Relaxed structures: InP/InAs on GaAs0.3125Sb0.6875(001)

Each layer is strained to the substrate's lattice, and an alloy is one quasirandom cell.

A superlattice of the two layers (As6In12P6), relaxed in r2SCAN:
24
Lattice="4.2186 0 0 0 4.2186 0 0 0 36.0424" pbc="T T T"
In 0 0 0.741
P 2.109 0 2.19
In 2.109 2.109 3.638
P 0 2.109 5.083
In 0 0 6.53
P 2.109 0 7.977
In 2.109 2.109 9.426
P 0 2.109 10.874
In 0 0 12.324
P 2.109 0 13.775
In 2.109 2.109 15.226
P 0 2.109 16.677
In 0 0 18.134
As 2.109 0 19.689
In 2.109 2.109 21.245
As 0 2.109 22.802
In 0 0 24.359
As 2.109 0 25.915
In 2.109 2.109 27.47
As 0 2.109 29.025
In 0 0 30.578
As 2.109 0 32.131
In 2.109 2.109 33.682
As 0 2.109 35.234
